Relaxed crystal structures

TaS2 (R3m), relaxed in optB88-vdW:
{"group": "R3m", "cell": {"a": 3.34, "c": 18.461}, "sites": [["Ta", "3a", 0, 0, 0], ["S", "3a", 0, 0, 0.2485], ["S", "3a", 0, 0, 0.4184]]}

TaSeS (C2), relaxed in r2SCAN+rVV10:
{"group": "C2", "cell": {"a": 15.513, "b": 8.979, "c": 13.227, "beta": 97.77}, "sites": [["Ta", "4c", 0.0087, 0, 0.2378], ["Ta", "4c", 0.0654, 0.6439, 0.7624], ["Ta", "4c", 0.078, 0.3594, 0.2375], ["Ta", "4c", 0.1383, 0.2871, 0.764], ["Ta", "4c", 0.1478, 0.7211, 0.238], ["Ta", "4c", 0.2094, 0.9294, 0.7628], ["Ta", "4c", 0.2173, 0.0707, 0.238], ["Se", "4c", 0.0277, 0.429, 0.6334], ["Se", "4c", 0.0443, 0.7871, 0.3697], ["Se", "4c", 0.0977, 0.0716, 0.6337], ["Se", "4c", 0.116, 0.147, 0.369], ["Se", "4c", 0.1705, 0.7147, 0.6324], ["Se", "4c", 0.1873, 0.5044, 0.3677], ["Se", "4c", 0.2406, 0.3581, 0.6312], ["S", "4c", 0.0158, 0.7866, 0.1233], ["S", "4c", 0.0547, 0.4291, 0.8779], ["S", "4c", 0.0869, 0.148, 0.1221], ["S", "4c", 0.1259, 0.0701, 0.8768], ["S", "4c", 0.1594, 0.5049, 0.1231], ["S", "4c", 0.1985, 0.7133, 0.8764], ["S", "4c", 0.2308, 0.8594, 0.1218]]}
